Relaxed structures from a DFT study of gaseous Zn(nPr); name: propylzinc

They can include metastable forms and fragments. An ion may have rearranged or come apart. Learned potentials proposed many of the starting structures.

The neutral form of Zn(nPr) (3 C, 7 H and 1 Zn atoms, doublet), relaxed in ωB97X-D3(BJ):
11
pbc="F F F"
Zn 0.17 -0.204 2.522
C 0.767 0.816 -0.651
C -0.55 0.095 -0.376
C -0.431 -0.965 0.716
H 1.553 0.102 -0.917
H 0.673 1.533 -1.47
H 1.108 1.365 0.235
H -0.899 -0.372 -1.307
H -1.316 0.83 -0.105
H -1.383 -1.471 0.903
H 0.309 -1.728 0.45

The cation of Zn(nPr) (3 C, 7 H and 1 Zn atoms, charge +1, singlet), relaxed in ωB97X-D3(BJ):
11
pbc="F F F"
Zn 0.415 -0.207 2.272
C 0.76 0.833 -0.592
C -0.555 0.091 -0.389
C -0.485 -1 0.655
H 1.584 0.145 -0.799
H 0.698 1.545 -1.415
H 1.016 1.418 0.309
H -0.831 -0.418 -1.323
H -1.365 0.787 -0.164
H -1.436 -1.378 1.028
H 0.2 -1.816 0.419

The anion of Zn(nPr) (3 C, 7 H and 1 Zn atoms, charge -1, singlet), relaxed in ωB97X-D3(BJ):
11
pbc="F F F"
Zn -2.396 1.429 1.452
C 1.13 -0.653 -0.509
C 0.17 -0.029 0.515
C -1.108 0.574 -0.059
H 1.444 0.097 -1.243
H 2.032 -1.07 -0.039
H 0.63 -1.457 -1.059
H -0.086 -0.798 1.258
H 0.721 0.74 1.077
H -0.859 1.363 -0.789
H -1.678 -0.197 -0.604
